Relaxed structures: TaCoSn

Films of TaCoSn with (110) faces were cut to different thicknesses. Each has the bulk's composition, and bare surfaces. The in-plane lattice was held at the bulk's, and all atoms relaxed.

The (110) surface of TaCoSn (F-43m), 4.2 Å film, relaxed in r2SCAN (VASP):
6
Lattice="5.9218 0 0 0 4.1873 0 0 0 15.082" pbc="T T F"
Sn 0.078 2.094 6.19
Co 4.386 0 6.595
Ta 2.938 2.094 6.791
Ta 5.899 0 8.291
Co 1.425 2.094 8.487
Sn 3.039 0 8.892

The (110) surface of TaCoSn (F-43m), 4.2 Å film, relaxed in PBEsol (VASP):
6
Lattice="5.89 0 0 0 4.1649 0 0 0 15.082" pbc="T T F"
Sn 0.079 2.082 6.197
Co 4.348 0 6.592
Ta 2.935 2.082 6.794
Ta 5.88 0 8.288
Co 1.403 2.082 8.49
Sn 3.024 0 8.885

The (110) surface of TaCoSn (F-43m), 6.2 Å film, relaxed in r2SCAN (VASP):
9
Lattice="5.9218 0 0 0 4.1873 0 0 0 17.1639" pbc="T T F"
Sn 0.089 2.094 6.306
Co 4.391 0 6.614
Ta 3.003 2.094 6.614
Sn 2.862 0 8.582
Ta 5.822 0 8.582
Co 1.518 2.094 8.582
Co 4.391 0 10.55
Ta 3.003 2.094 10.55
Sn 0.089 2.094 10.857

The (110) surface of TaCoSn (F-43m), 6.2 Å film, relaxed in PBEsol (VASP):
9
Lattice="5.89 0 0 0 4.1649 0 0 0 17.1639" pbc="T T F"
Sn 0.081 2.082 6.322
Co 4.367 0 6.618
Ta 2.991 2.082 6.618
Sn 2.851 0 8.582
Ta 5.799 0 8.582
Co 1.504 2.082 8.582
Co 4.367 0 10.546
Ta 2.991 2.082 10.546
Sn 0.081 2.082 10.842

The (110) surface of TaCoSn (F-43m), 8.3 Å film, relaxed in r2SCAN (VASP):
12
Lattice="5.9218 0 0 0 4.1873 0 0 0 19.2459" pbc="T T F"
Sn 0.104 2.094 6.241
Co 4.39 0 6.628
Ta 2.991 2.094 6.647
Ta 5.878 0 8.467
Co 1.488 2.094 8.53
Sn 2.915 0 8.677
Sn 5.875 2.094 10.569
Co 4.449 0 10.716
Ta 2.917 2.094 10.778
Ta 0.03 0 12.599
Co 1.429 2.094 12.618
Sn 3.065 0 13.005

The (110) surface of TaCoSn (F-43m), 8.3 Å film, relaxed in PBEsol (VASP):
12
Lattice="5.89 0 0 0 4.1649 0 0 0 19.2459" pbc="T T F"
Sn 0.097 2.082 6.261
Co 4.36 0 6.64
Ta 2.977 2.082 6.653
Ta 5.853 0 8.48
Co 1.481 2.082 8.533
Sn 2.902 0 8.685
Sn 5.847 2.082 10.561
Co 4.426 0 10.713
Ta 2.908 2.082 10.766
Ta 0.032 0 12.593
Co 1.415 2.082 12.606
Sn 3.042 0 12.985

The (110) surface of TaCoSn (F-43m), 10.4 Å film, relaxed in r2SCAN (VASP):
15
Lattice="5.9218 0 0 0 4.1873 0 0 0 21.3278" pbc="T T F"
Sn 0.118 2.094 6.248
Co 4.402 0 6.606
Ta 2.998 2.094 6.628
Ta 5.86 0 8.505
Co 1.495 2.094 8.543
Sn 2.902 0 8.624
Co 4.414 0 10.664
Sn 0.002 2.094 10.664
Ta 2.966 2.094 10.664
Sn 2.902 0 12.704
Ta 5.86 0 12.823
Co 1.495 2.094 12.784
Co 4.402 0 14.721
Ta 2.998 2.094 14.7
Sn 0.118 2.094 15.079

The (110) surface of TaCoSn (F-43m), 10.4 Å film, relaxed in PBEsol (VASP):
15
Lattice="5.89 0 0 0 4.1649 0 0 0 21.3278" pbc="T T F"
Sn 0.107 2.082 6.279
Co 4.373 0 6.622
Ta 2.987 2.082 6.64
Ta 5.833 0 8.519
Sn 2.888 0 8.636
Co 1.485 2.082 8.55
Co 4.395 0 10.664
Sn 0.007 2.082 10.664
Ta 2.954 2.082 10.664
Sn 2.888 0 12.692
Ta 5.833 0 12.809
Co 1.485 2.082 12.777
Co 4.373 0 14.705
Ta 2.987 2.082 14.688
Sn 0.107 2.082 15.049
